Relaxed crystal structures

AgGeTaO5 (C2/c), relaxed in r2SCAN:
{"group": "C2/c", "cell": {"a": 6.91, "b": 9.01, "c": 7.466, "beta": 115.14}, "sites": [["Ag", "4e", 0, 0.3285, 0.25], ["Ge", "4e", 0, 0.6841, 0.25], ["Ta", "4a", 0, 0, 0], ["O", "4e", 0, 0.0629, 0.25], ["O", "8f", 0.0953, 0.2037, 0.6129], ["O", "8f", 0.199, 0.4345, 0.9091]]}

NaAg7Ta8O24 (R3), relaxed in r2SCAN:
{"group": "R3", "cell": {"a": 11.038, "c": 13.741}, "sites": [["Na", "3a", 0, 0, 0.7561], ["Ag", "9b", 0.4995, 0.0002, 0.7524], ["Ag", "3a", 0, 0, 0.2529], ["Ag", "9b", 0.4996, -0.0001, 0.2523], ["Ta", "3a", 0, 0, 0.0033], ["Ta", "9b", 0.5017, 0.0011, 0.0038], ["Ta", "3a", 0, 0, 0.5037], ["Ta", "9b", 0.4996, -0.0002, 0.5034], ["O", "9b", 0.7208, 0.9997, 0.2507], ["O", "9b", 0.2206, 0.9998, 0.2508], ["O", "9b", 0.7196, 0.4976, 0.2477], ["O", "9b", 0.2215, 0.5016, 0.2535], ["O", "9b", 0.0003, 0.7806, 0.7509], ["O", "9b", 0.5006, 0.7799, 0.7494], ["O", "9b", 0.0004, 0.2788, 0.7507], ["O", "9b", 0.4999, 0.2794, 0.7521]]}

NaAg7Ta8O24 (Pm), relaxed in r2SCAN:
{"group": "Pm", "cell": {"a": 7.833, "b": 7.843, "c": 7.865, "beta": 90.55}, "sites": [["Na", "1a", 0.0105, 0, 0.982], ["Ag", "1a", 0.5084, 0, 0.9943], ["Ag", "1a", 0.505, 0, 0.4905], ["Ag", "1a", 0.0074, 0, 0.495], ["Ag", "1b", 0.9989, 0.5, 0.0014], ["Ag", "1b", 0.4978, 0.5, 0.0034], ["Ag", "1b", 0.4988, 0.5, 0.4983], ["Ag", "1b", 0.9984, 0.5, 0.5029], ["Ta", "2c", 0.2548, 0.7503, 0.7451], ["Ta", "2c", 0.2522, 0.751, 0.2434], ["Ta", "2c", 0.7547, 0.7506, 0.2436], ["Ta", "2c", 0.7535, 0.75, 0.7445], ["O", "1a", 0.2752, 0, 0.7821], ["O", "1a", 0.7142, 0, 0.7324], ["O", "1a", 0.7815, 0, 0.278], ["O", "1a", 0.2103, 0, 0.2299], ["O", "1b", 0.7211, 0.5, 0.2207], ["O", "1b", 0.2852, 0.5, 0.2686], ["O", "1b", 0.219, 0.5, 0.724], ["O", "1b", 0.7855, 0.5, 0.7722], ["O", "2c", 0.4996, 0.7834, 0.2216], ["O", "2c", 0.7823, 0.7779, 0.0006], ["O", "2c", -0.0006, 0.7858, 0.7248], ["O", "2c", 0.2792, 0.7749, 0.5009], ["O", "2c", 0.5, 0.718, 0.782], ["O", "2c", 0.2155, 0.7298, -0.0001], ["O", "2c", 0.0004, 0.7178, 0.2806], ["O", "2c", 0.7199, 0.7255, 0.5]]}

NaAg7Ta8O24 (R3), relaxed in r2SCAN:
{"group": "R3", "cell": {"a": 10.71, "c": 16.323}, "sites": [["Na", "3a", 0, 0, 0.3588], ["Ag", "9b", 0.5017, 0.0029, 0.3606], ["Ag", "3a", 0, 0, 0.6382], ["Ag", "9b", 0.4948, -0.009, 0.6395], ["Ta", "3a", 0, 0, 0.1585], ["Ta", "9b", 0.4983, -0.0013, 0.1533], ["Ta", "3a", 0, 0, 0.8433], ["Ta", "9b", 0.5006, -0.0003, 0.8466], ["O", "9b", 0.8378, 0.972, 0.2382], ["O", "9b", 0.3383, 0.973, 0.2346], ["O", "9b", 0.8381, 0.4711, 0.2335], ["O", "9b", 0.3397, 0.4729, 0.235], ["O", "9b", 0.1627, 0.0271, 0.7637], ["O", "9b", 0.6614, 0.0269, 0.7654], ["O", "9b", 0.1625, 0.5284, 0.7675], ["O", "9b", 0.6602, 0.5241, 0.7655]]}
